Relaxed crystal structures

ZrOTe (P4/nmm), relaxed in r2SCAN+D3:
{"group": "P4/nmm", "origin": 2, "cell": {"a": 3.642, "c": 8.959}, "sites": [["Zr", "2c", 0.25, 0.25, 0.1339], ["O", "2a", 0.75, 0.25, 0], ["Te", "2c", 0.25, 0.25, 0.6809]]}
